Relaxed point defects in Hf2Ti3N4 (P-3m1)

Each is one defect in a periodic cell, named by the atoms that it adds and removes. Nearby atoms may have rearranged, and its site needn't be the most stable one. Unless it was free, the lattice is the bulk crystal's, which may come from another functional.

One interstitial P atom (Hf18N36PTi27), relaxed in r2SCAN with the lattice free:
82
Lattice="-4.6556 -8.0637 0 0 16.1275 0 0 26.8791 -12.5665" pbc="T T T"
Ti -4.655 29.566 -12.564
N -4.655 17.02 -11.367
N -3.101 19.712 -11.367
N -4.655 22.402 -11.35
N -1.556 22.401 -11.355
N -3.106 25.084 -11.35
N -4.655 27.768 -11.355
N -1.553 27.775 -11.367
N -3.097 30.465 -11.355
N -1.548 33.148 -11.35
Hf -3.095 17.914 -10.054
Hf -4.655 20.615 -10.054
Hf -1.559 25.978 -10.054
Hf -4.655 15.224 -10.033
Hf -1.546 20.609 -10.033
Hf -3.101 23.293 -10.014
Hf -4.655 25.984 -10.014
Hf -3.108 28.673 -10.033
Hf -1.553 31.357 -10.014
N -4.655 18.814 -8.871
N -4.655 13.438 -8.702
N -3.081 16.121 -8.711
N -1.535 18.799 -8.711
N -3.109 21.524 -8.711
N -4.655 24.19 -8.67
N -1.572 24.184 -8.711
N -3.118 26.862 -8.711
N -1.545 29.587 -8.711
Ti -4.655 16.929 -7.624
Ti -3.022 19.757 -7.624
Ti -1.632 27.821 -7.624
Ti -4.655 11.664 -7.499
Ti -3.118 14.325 -7.499
Ti -1.533 17.012 -7.491
Ti -4.655 22.419 -7.491
Ti -1.536 22.389 -7.499
Ti -3.121 25.076 -7.491
P -4.655 18.814 -6.291
Ti -3.118 7.176 -5.083
Ti -4.655 9.837 -5.083
Ti -3.121 12.553 -5.091
Ti -4.655 15.21 -5.091
Ti -1.536 15.239 -5.083
Ti -1.533 20.616 -5.091
Ti -4.655 4.572 -4.958
Ti -1.632 9.808 -4.958
Ti -3.022 17.872 -4.958
N -3.081 5.38 -3.87
N -1.545 8.041 -3.87
N -4.655 8.063 -3.88
N -3.118 10.766 -3.87
N -4.655 13.438 -3.911
N -1.572 13.444 -3.87
N -3.109 16.105 -3.87
N -1.535 18.83 -3.87
N -4.655 2.687 -3.711
Hf -1.553 6.272 -2.568
Hf -4.655 11.645 -2.568
Hf -3.101 14.335 -2.568
Hf -4.655 0.886 -2.528
Hf -3.095 3.587 -2.528
Hf -4.655 6.277 -2.549
Hf -3.108 8.955 -2.549
Hf -1.559 11.651 -2.528
Hf -1.546 17.019 -2.549
N -4.655 -0.901 -1.231
N -3.101 1.789 -1.215
N -4.655 4.481 -1.215
N -1.548 4.481 -1.231
N -3.097 7.163 -1.227
N -4.655 9.861 -1.227
N -1.553 9.853 -1.215
N -3.106 12.544 -1.231
N -1.556 15.227 -1.227
Ti -3.108 -5.368 -0.008
Ti -4.655 -2.689 -0.008
Ti -1.561 -2.689 -0.008
Ti -3.108 -0.01 -0.008
Ti -1.546 2.696 -0.008
Ti -3.093 5.375 -0.008
Ti -4.655 8.063 -0.018
Ti -1.546 8.054 -0.008
